Relaxed crystal structures

CsYBeSe3 (Cmcm), relaxed in HSE06:
{"group": "Cmcm", "cell": {"a": 4.044, "b": 16.091, "c": 10.853}, "sites": [["Cs", "4c", 0, 0.2604, 0.25], ["Y", "4a", 0, 0, 0], ["Be", "4c", 0, 0.5384, 0.25], ["Se", "4c", 0, 0.9516, 0.25], ["Se", "8f", 0, 0.3878, 0.5771]]}

SrYCuS3 (Cmcm), relaxed in HSE06:
{"group": "Cmcm", "cell": {"a": 3.94, "b": 13.022, "c": 10.216}, "sites": [["Sr", "4c", 0, 0.2501, 0.25], ["Y", "4a", 0, 0, 0], ["Cu", "4c", 0, 0.5261, 0.25], ["S", "4c", 0, 0.9225, 0.25], ["S", "8f", 0, 0.3645, 0.5689]]}

CaYCuS3 (Cmcm), relaxed in HSE06:
{"group": "Cmcm", "cell": {"a": 3.854, "b": 12.612, "c": 10.244}, "sites": [["Ca", "4c", 0, 0.2451, 0.25], ["Y", "4a", 0, 0, 0], ["Cu", "4c", 0, 0.5215, 0.25], ["S", "4c", 0, 0.9125, 0.25], ["S", "8f", 0, 0.3609, 0.5753]]}

YCuMgS3 (Cmcm), relaxed in HSE06:
{"group": "Cmcm", "cell": {"a": 3.734, "b": 12.295, "c": 9.441}, "sites": [["Y", "4c", 0, 0.2436, 0.25], ["Mg", "4a", 0, 0, 0], ["Cu", "4c", 0, 0.5195, 0.25], ["S", "4c", 0, 0.9084, 0.25], ["S", "8f", 0, 0.356, 0.5658]]}

PbYCuS3 (Cmcm), relaxed in HSE06:
{"group": "Cmcm", "cell": {"a": 3.923, "b": 12.981, "c": 10.238}, "sites": [["Pb", "4c", 0, 0.2461, 0.25], ["Y", "4a", 0, 0, 0], ["Cu", "4c", 0, 0.5283, 0.25], ["S", "4c", 0, 0.9223, 0.25], ["S", "8f", 0, 0.3634, 0.5686]]}

YCuMgSeS2 (Cmcm), relaxed in HSE06:
{"group": "Cmcm", "cell": {"a": 3.743, "b": 12.519, "c": 10.017}, "sites": [["Y", "4c", 0, 0.2239, 0.25], ["Mg", "4a", 0, 0, 0], ["Cu", "4c", 0, 0.5192, 0.25], ["Se", "4c", 0, 0.897, 0.25], ["S", "8f", 0, 0.3631, 0.5722]]}

YCuMgSe2S (Cmcm), relaxed in HSE06:
{"group": "Cmcm", "cell": {"a": 3.869, "b": 12.76, "c": 9.486}, "sites": [["Y", "4c", 0, 0.2558, 0.25], ["Mg", "4a", 0, 0, 0], ["Cu", "4c", 0, 0.5155, 0.25], ["S", "4c", 0, 0.9135, 0.25], ["Se", "8f", 0, 0.3523, 0.5621]]}

NaYBeS3 (Cmcm), relaxed in HSE06:
{"group": "Cmcm", "cell": {"a": 3.793, "b": 12.788, "c": 10.497}, "sites": [["Na", "4c", 0, 0.2491, 0.25], ["Y", "4a", 0, 0, 0], ["Be", "4c", 0, 0.5358, 0.25], ["S", "4c", 0, 0.9342, 0.25], ["S", "8f", 0, 0.3707, 0.5886]]}

YCuGeS3 (Cmcm), relaxed in HSE06:
{"group": "Cmcm", "cell": {"a": 3.785, "b": 12.317, "c": 10.262}, "sites": [["Ge", "4c", 0, 0.2336, 0.25], ["Y", "4a", 0, 0, 0], ["Cu", "4c", 0, 0.5217, 0.25], ["S", "4c", 0, 0.9071, 0.25], ["S", "8f", 0, 0.3563, 0.5788]]}

CaYCuS3 (Cmcm), relaxed in HSE06:
{"group": "Cmcm", "cell": {"a": 3.762, "b": 12.372, "c": 10.598}, "sites": [["Y", "4c", 0, 0.2388, 0.25], ["Ca", "4a", 0, 0, 0], ["Cu", "4c", 0, 0.5183, 0.25], ["S", "4c", 0, 0.904, 0.25], ["S", "8f", 0, 0.3531, 0.5879]]}
